Relaxed point defects in Ca3Si2P4 (P21/c)

Each is one defect in a periodic cell, named by the atoms that it adds and removes. Nearby atoms may have rearranged, and its site needn't be the most stable one. Unless it was free, the lattice is the bulk crystal's, which may come from another functional.

Co in place of one Si atom (Ca36CoP48Si23, charge +1), loosely relaxed in HSE06:
108
Lattice="-9.6652 0 6.4334 1.9447 0 12.8744 0 17.2406 0" pbc="T T T"
P -0.256 11.831 1.434
P -0.713 7.551 1.559
P -0.596 16.167 1.671
P -1.05 3.207 1.791
Si -2.722 2.217 3.019
Ca -3.088 16.174 3.129
Ca -3.15 7.588 3.157
Ca -2.792 11.767 3.152
Ca 0.211 5.446 3.286
Si 0.189 15.033 3.411
Si -3.754 4.164 3.763
P -5.418 12.054 4.649
P -1.413 13.931 4.69
P -1.989 1.059 4.771
P -5.503 16.041 4.753
P -5.46 7.431 4.896
P -1.908 9.651 4.888
P -5.54 3.439 4.991
P -2.339 5.412 5.008
Si -7.202 12.788 5.879
Co -0.152 12.755 5.967
Si -4.012 6.393 6.247
Ca -4.063 14.074 6.335
Ca -4.415 1.003 6.397
Ca -4.415 9.667 6.368
Ca -8.167 3.169 6.508
Ca -1.08 3.169 6.51
Ca -7.888 7.548 6.518
Ca -0.783 7.492 6.518
Ca -7.832 16.244 6.467
Ca -0.713 16.298 6.45
Si -8.246 10.85 6.625
Si -1.158 10.757 6.604
Si -5.039 4.442 6.982
P -2.752 11.846 7.784
P 0.351 13.795 7.797
P 0.308 9.827 7.944
P -6.699 13.795 7.867
P -3.277 7.553 7.994
P -6.817 9.82 8.002
P -6.737 1.191 8.102
P 0.358 1.193 8.113
P -3.141 16.167 8.066
P -3.621 3.206 8.228
P -6.823 5.177 8.211
P 0.271 5.175 8.216
Si -8.497 13.083 9.098
Si -1.371 13.063 9.103
Si -5.294 2.223 9.463
Ca -5.708 7.607 9.618
Ca 1.416 7.598 9.63
Ca -5.403 11.792 9.581
Ca -5.636 16.186 9.555
Ca -9.156 1.078 9.721
Ca -2.07 1.066 9.725
Ca -2.37 5.443 9.728
Ca -9.145 9.603 9.699
Ca -2.025 9.596 9.688
Si -2.419 15.015 9.817
Si -6.325 4.171 10.201
Si 0.766 4.171 10.208
P -0.895 12.046 11.078
P -4.089 14.017 11.053
P -4.553 1.064 11.206
P -8.144 12.059 11.15
P -0.978 16.034 11.181
P -8.041 16.083 11.183
P -8.034 7.428 11.329
P -0.93 7.435 11.314
P -4.443 9.7 11.286
P -8.112 3.441 11.429
P -1.021 3.438 11.43
P -4.912 5.413 11.451
Si -2.672 12.792 12.314
Si -6.587 6.395 12.683
Si 0.507 6.396 12.682
Ca -6.972 1.01 12.834
Ca 0.106 1 12.837
Ca -6.936 9.692 12.761
Ca 0.156 9.68 12.789
Ca -6.659 14.078 12.764
Ca 0.456 14.07 12.793
Ca -3.652 3.164 12.943
Ca -3.363 7.546 12.937
Ca -3.307 16.242 12.892
Si -3.709 10.841 13.045
Si -7.611 4.444 13.418
Si -0.521 4.445 13.417
P -5.388 11.831 14.267
P -2.178 13.789 14.314
P -5.849 7.563 14.421
P -2.269 9.803 14.401
P -2.223 1.181 14.543
P -5.735 16.158 14.517
P -2.309 5.168 14.646
P -6.192 3.21 14.668
Si -3.972 13.059 15.531
Si -7.863 2.227 15.902
Ca -7.92 11.788 15.995
Ca -8.212 16.19 16.013
Ca -4.596 9.613 16.107
Ca -4.644 1.063 16.162
Ca -4.936 5.451 16.159
Si -4.999 15.01 16.266
P -6.673 14.028 17.5
P -7.132 1.067 17.648
P -7.019 9.693 17.742
P -7.482 5.412 17.887

Co in place of one Si atom (Ca36CoP48Si23, atomic moments summing to 2.6 μB), loosely relaxed in HSE06:
108
Lattice="-9.6652 0 6.4334 1.9447 0 12.8744 0 17.2406 0" pbc="T T T"
P -0.25 11.815 1.426
P -0.693 7.551 1.56
P -0.579 16.195 1.622
P -1.053 3.213 1.79
Si -2.726 2.227 3.026
Ca -3.132 7.588 3.145
Ca -3.074 16.178 3.127
Ca -2.773 11.84 3.172
Ca 0.496 1.05 3.294
Ca 0.22 5.443 3.282
Si 0.076 15.013 3.398
Si -3.755 4.172 3.761
P -1.638 14.143 4.608
P -5.424 12.057 4.663
P -5.526 16.072 4.742
P -1.992 1.088 4.78
P -5.439 7.438 4.881
P -1.854 9.654 4.882
P -5.538 3.452 4.997
P -2.333 5.414 5.006
Si -7.201 12.801 5.907
Co -0.179 12.96 5.954
Si -4.002 6.402 6.244
Ca -4.07 14.12 6.303
Ca -4.423 0.998 6.398
Ca -4.396 9.688 6.356
Ca -8.169 3.163 6.514
Ca -1.077 3.167 6.514
Ca -0.755 7.434 6.515
Ca -7.875 7.551 6.5
Ca -7.826 16.241 6.468
Ca -0.744 16.237 6.47
Si -8.237 10.844 6.622
Si -1.132 10.593 6.667
Si -5.034 4.452 6.986
P -2.587 11.923 7.682
P -6.72 13.798 7.9
P -3.255 7.564 7.987
P -6.779 9.787 7.952
P 0.359 9.768 7.977
P 0.457 13.902 7.995
P -6.742 1.2 8.113
P 0.338 1.205 8.12
P -3.176 16.174 8.1
P -3.621 3.211 8.233
P -6.821 5.182 8.212
P 0.278 5.178 8.221
Si -1.289 13.122 9.138
Si -8.518 13.05 9.156
Si -5.296 2.224 9.468
Ca -5.689 7.611 9.612
Ca 1.44 7.585 9.648
Ca -5.499 11.79 9.64
Ca -5.673 16.17 9.576
Ca 1.423 16.175 9.594
Ca -2.08 1.049 9.744
Ca -2.364 5.451 9.732
Ca -9.083 9.636 9.679
Ca -2.006 9.614 9.705
Si -2.451 15.008 9.842
Si -6.323 4.173 10.202
Si 0.767 4.167 10.211
P -8.039 11.997 11.108
P -0.914 12.045 11.108
P -4.12 14.011 11.067
P -4.576 1.068 11.22
P -8.105 16.035 11.18
P -1.016 16.041 11.212
P -8.017 7.427 11.321
P -0.92 7.442 11.319
P -4.409 9.694 11.286
P -8.11 3.445 11.43
P -1.024 3.449 11.431
P -4.903 5.415 11.446
Si -2.7 12.796 12.323
Si -6.575 6.396 12.681
Si 0.517 6.402 12.686
Ca -6.909 9.705 12.749
Ca -7.011 0.976 12.835
Ca 0.093 0.988 12.839
Ca 0.167 9.702 12.811
Ca -6.716 14.047 12.797
Ca 0.444 14.073 12.805
Ca -3.661 3.165 12.944
Ca -3.349 7.557 12.941
Ca -3.332 16.233 12.913
Si -3.703 10.84 13.062
Si -7.605 4.445 13.416
Si -0.52 4.451 13.417
P -5.386 11.821 14.284
P -2.199 13.799 14.306
P -5.834 7.559 14.42
P -2.261 9.81 14.426
P -2.234 1.21 14.543
P -5.75 16.163 14.523
P -2.31 5.18 14.643
P -6.197 3.204 14.665
Si -3.978 13.066 15.542
Si -7.872 2.222 15.903
Ca -7.919 11.83 16.017
Ca -4.601 9.631 16.112
Ca -4.659 1.058 16.16
Ca -4.927 5.445 16.155
Si -5.015 15.016 16.272
P -6.67 14.029 17.53
P -7.142 1.078 17.655
P -7.023 9.693 17.739
P -7.476 5.404 17.892

Co in place of one Si atom (Ca36CoP48Si23, charge -1, atomic moments summing to 2.1 μB), relaxed in HSE06:
108
Lattice="-9.6652 0 6.4334 1.9447 0 12.8744 0 17.2406 0" pbc="T T T"
P -0.228 11.822 1.421
P -0.692 7.561 1.562
P -0.574 16.184 1.627
P -1.056 3.207 1.794
Si -2.73 2.224 3.033
Ca -3.066 16.154 3.141
Ca -3.117 7.642 3.177
Ca -2.759 11.849 3.162
Ca 0.491 1.037 3.297
Ca 0.213 5.449 3.293
Si 0.076 14.983 3.4
Si -3.75 4.179 3.763
P -1.651 14.117 4.582
P -5.418 12.059 4.652
P -5.522 16.061 4.745
P -1.994 1.081 4.782
P -5.435 7.435 4.885
P -1.839 9.726 4.896
P -5.534 3.441 4.996
P -2.334 5.423 5.011
Si -7.192 12.796 5.892
Co -0.065 12.886 5.861
Si -4.006 6.4 6.252
Ca -4.04 14.08 6.319
Ca -4.417 0.982 6.402
Ca -4.353 9.705 6.357
Ca -8.174 3.159 6.512
Ca -1.077 3.167 6.516
Ca -7.87 7.558 6.5
Ca -0.774 7.553 6.519
Ca -7.826 16.229 6.462
Ca -0.756 16.167 6.462
Si -8.225 10.843 6.613
Si -1.091 10.855 6.644
Si -5.038 4.448 6.983
P -2.752 11.845 7.842
P -6.771 9.784 7.936
P -6.698 13.807 7.865
P -3.27 7.558 7.998
P 0.323 9.807 7.985
P 0.41 13.829 7.973
P -6.742 1.187 8.116
P 0.338 1.184 8.112
P -3.176 16.169 8.107
P -3.627 3.204 8.231
P -6.822 5.179 8.214
P 0.273 5.186 8.217
Si -8.47 13.054 9.133
Si -1.357 13.102 9.127
Si -5.299 2.218 9.469
Ca -5.703 7.627 9.617
Ca 1.405 7.627 9.628
Ca -5.417 11.782 9.586
Ca 1.408 16.139 9.581
Ca -5.67 16.153 9.582
Ca -2.078 1.048 9.739
Ca -2.361 5.451 9.733
Ca -2.011 9.631 9.696
Ca -9.072 9.665 9.69
Si -2.45 15.011 9.859
Si -6.325 4.17 10.202
Si 0.768 4.169 10.202
P -7.914 11.994 11.036
P -0.921 12.061 11.114
P -4.128 14.025 11.081
P -4.576 1.064 11.22
P -8.108 16.021 11.184
P -1.012 16.051 11.22
P -8.024 7.432 11.329
P -0.925 7.436 11.332
P -4.422 9.676 11.305
P -8.109 3.437 11.432
P -1.018 3.442 11.434
P -4.911 5.418 11.446
Si -2.709 12.791 12.324
Si -6.581 6.402 12.686
Si 0.516 6.403 12.691
Ca -7.011 0.965 12.835
Ca 0.097 0.981 12.846
Ca -6.937 9.724 12.758
Ca 0.159 9.709 12.8
Ca -6.725 14.022 12.795
Ca 0.439 14.065 12.807
Ca -3.335 16.226 12.914
Ca -3.657 3.169 12.951
Ca -3.346 7.563 12.958
Si -3.716 10.838 13.062
Si -7.61 4.448 13.416
Si -0.518 4.451 13.419
P -5.389 11.817 14.302
P -2.202 13.799 14.298
P -5.845 7.564 14.426
P -2.264 9.823 14.428
P -2.232 1.197 14.549
P -5.757 16.153 14.521
P -6.205 3.198 14.662
P -2.298 5.192 14.651
Si -3.973 13.069 15.54
Si -7.88 2.213 15.899
Ca -7.949 11.823 16.017
Ca -4.593 9.632 16.128
Ca -4.661 1.05 16.16
Ca -4.932 5.448 16.158
Si -5.016 15.012 16.274
P -6.671 14.023 17.524
P -7.148 1.063 17.648
P -7.024 9.693 17.737
P -7.481 5.412 17.882

Co in place of one Si atom (Ca36CoP48Si23, charge -2, atomic moments summing to 2.5 μB), relaxed in HSE06:
108
Lattice="-9.6652 0 6.4334 1.9447 0 12.8744 0 17.2406 0" pbc="T T T"
P -0.217 11.841 1.42
P -0.697 7.558 1.561
P -0.566 16.195 1.616
P -1.055 3.208 1.796
Si -2.731 2.222 3.033
Ca -3.053 16.149 3.14
Ca -3.117 7.654 3.196
Ca -2.735 11.823 3.189
Ca 0.494 1.045 3.29
Ca 0.204 5.46 3.301
Si 0.088 14.995 3.397
Si -3.753 4.175 3.763
P -5.411 12.056 4.647
P -1.63 14.128 4.572
P -5.512 16.056 4.743
P -1.99 1.085 4.78
P -5.454 7.426 4.887
P -1.872 9.646 4.878
P -5.537 3.433 4.994
P -2.341 5.41 5.013
Si -7.183 12.796 5.888
Co -0.047 12.867 5.864
Si -4.014 6.398 6.246
Ca -4.017 14.056 6.333
Ca -4.409 0.976 6.4
Ca -4.318 9.706 6.367
Ca -8.174 3.166 6.511
Ca -1.077 3.166 6.518
Ca -7.879 7.568 6.504
Ca -0.793 7.586 6.529
Ca -0.74 16.144 6.454
Ca -7.822 16.218 6.455
Si -8.222 10.847 6.617
Si -1.074 10.903 6.591
Si -5.041 4.445 6.979
P -6.683 13.816 7.849
P -6.772 9.78 7.934
P -2.807 11.807 7.886
P -3.289 7.534 8.006
P 0.301 9.76 8.002
P 0.41 13.861 7.986
P -6.738 1.19 8.107
P 0.341 1.184 8.115
P -3.168 16.175 8.105
P -3.626 3.206 8.23
P -6.824 5.18 8.213
P 0.269 5.18 8.217
Si -8.446 13.07 9.134
Si -1.376 13.091 9.099
Si -5.3 2.22 9.467
Ca -5.71 7.637 9.621
Ca 1.383 7.643 9.62
Ca -5.378 11.782 9.576
Ca 1.407 16.135 9.592
Ca -5.66 16.15 9.58
Ca -2.076 1.045 9.74
Ca -2.361 5.452 9.739
Ca -2.017 9.644 9.665
Ca -9.087 9.687 9.704
Si -2.445 15.005 9.859
Si -6.326 4.173 10.201
Si 0.769 4.169 10.2
P -7.859 12.017 11.014
P -0.925 12.069 11.107
P -4.127 14.04 11.091
P -4.573 1.073 11.219
P -8.093 16.056 11.167
P -1.014 16.059 11.225
P -8.028 7.43 11.332
P -0.935 7.43 11.345
P -4.431 9.658 11.319
P -8.111 3.44 11.43
P -1.016 3.438 11.435
P -4.912 5.416 11.448
Si -2.71 12.79 12.321
Si -6.584 6.405 12.688
Si 0.511 6.402 12.694
Ca -7.011 0.965 12.832
Ca 0.099 0.977 12.846
Ca -6.962 9.732 12.775
Ca 0.153 9.715 12.801
Ca -6.75 14.029 12.793
Ca 0.438 14.065 12.804
Ca -3.334 16.217 12.917
Ca -3.655 3.171 12.953
Ca -3.347 7.571 12.969
Si -3.725 10.838 13.061
Si -7.611 4.45 13.417
Si -0.519 4.449 13.422
P -5.393 11.822 14.305
P -2.192 13.787 14.301
P -5.847 7.555 14.434
P -2.269 9.831 14.428
P -2.232 1.196 14.547
P -5.756 16.158 14.526
P -6.203 3.199 14.66
P -2.302 5.189 14.652
Si -3.968 13.066 15.539
Si -7.878 2.213 15.899
Ca -7.978 11.809 15.995
Ca -4.596 9.636 16.13
Ca -4.657 1.045 16.164
Ca -4.939 5.45 16.165
Si -5.013 15.009 16.275
P -6.669 14.011 17.516
P -7.144 1.069 17.651
P -7.028 9.699 17.74
P -7.485 5.412 17.882

Co in place of one Si atom (Ca36CoP48Si23, charge -3, atomic moments summing to 1.8 μB), relaxed in HSE06:
108
Lattice="-9.6652 0 6.4334 1.9447 0 12.8744 0 17.2406 0" pbc="T T T"
P -0.21 11.847 1.423
P -0.694 7.554 1.559
P -0.561 16.198 1.611
P -1.057 3.209 1.796
Si -2.732 2.222 3.035
Ca -3.052 16.15 3.133
Ca -3.104 7.674 3.209
Ca -2.709 11.829 3.225
Ca 0.487 1.039 3.285
Ca 0.202 5.463 3.305
Si 0.085 14.99 3.405
Si -3.755 4.175 3.762
P -5.406 12.056 4.645
P -1.651 14.157 4.566
P -5.514 16.06 4.743
P -1.993 1.088 4.782
P -5.454 7.419 4.887
P -1.864 9.629 4.886
P -5.537 3.424 4.992
P -2.342 5.402 5.015
Co -0.035 12.92 5.753
Si -7.174 12.798 5.891
Si -4.013 6.396 6.246
Ca -3.991 14.039 6.339
Ca -4.407 0.963 6.406
Ca -4.289 9.715 6.376
Ca -8.176 3.159 6.51
Ca -1.078 3.161 6.52
Ca -7.879 7.577 6.499
Ca -0.798 7.608 6.536
Si -0.996 10.997 6.544
Ca -0.733 16.093 6.462
Ca -7.824 16.205 6.454
Si -8.216 10.85 6.621
Si -5.042 4.444 6.975
P -6.676 13.826 7.842
P -6.765 9.771 7.927
P -2.811 11.79 7.893
P -3.296 7.519 8.015
P 0.294 9.745 8.012
P 0.395 13.837 7.962
P -6.74 1.19 8.107
P 0.335 1.179 8.116
P -3.171 16.178 8.114
P -3.629 3.205 8.229
P -6.825 5.177 8.212
P 0.269 5.177 8.217
Si -8.428 13.068 9.15
Si -1.378 13.089 9.083
Si -5.302 2.218 9.466
Ca -5.713 7.646 9.629
Ca 1.38 7.661 9.616
Ca -5.375 11.788 9.58
Ca -5.663 16.138 9.584
Ca 1.389 16.095 9.577
Ca -2.081 1.038 9.74
Ca -2.359 5.45 9.743
Ca -9.082 9.717 9.72
Ca -2.015 9.66 9.655
Si -2.444 14.996 9.864
Si -6.326 4.171 10.2
Si 0.771 4.164 10.198
P -7.833 12.015 11.013
P -0.931 12.076 11.112
P -4.134 14.049 11.101
P -4.578 1.076 11.222
P -8.093 16.077 11.159
P -1.02 16.068 11.231
P -8.029 7.425 11.336
P -4.431 9.65 11.328
P -8.11 3.437 11.431
P -1.014 3.432 11.435
P -4.913 5.411 11.448
P -0.936 7.425 11.35
Si -2.716 12.79 12.321
Si -6.582 6.408 12.69
Si 0.513 6.4 12.693
Ca -7.016 0.952 12.837
Ca 0.153 9.727 12.802
Ca -6.987 9.764 12.774
Ca -6.817 14.004 12.804
Ca 0.436 14.063 12.808
Ca 0.101 0.967 12.85
Ca -3.342 16.204 12.92
Ca -3.657 3.171 12.955
Ca -3.344 7.58 12.976
Si -3.727 10.837 13.064
Si -0.519 4.449 13.42
Si -7.611 4.451 13.416
P -5.393 11.821 14.31
P -2.189 13.782 14.303
P -5.844 7.551 14.437
P -2.268 9.835 14.436
P -2.236 1.201 14.547
P -5.761 16.153 14.528
P -6.206 3.197 14.659
P -2.3 5.191 14.651
Si -3.965 13.064 15.539
Si -7.882 2.205 15.896
Ca -8.001 11.818 15.976
Ca -4.597 9.643 16.137
Ca -4.666 1.035 16.159
Ca -4.939 5.448 16.166
Si -5.014 15.005 16.277
P -6.666 14.002 17.517
P -7.15 1.062 17.647
P -7.03 9.708 17.743
P -7.484 5.406 17.879
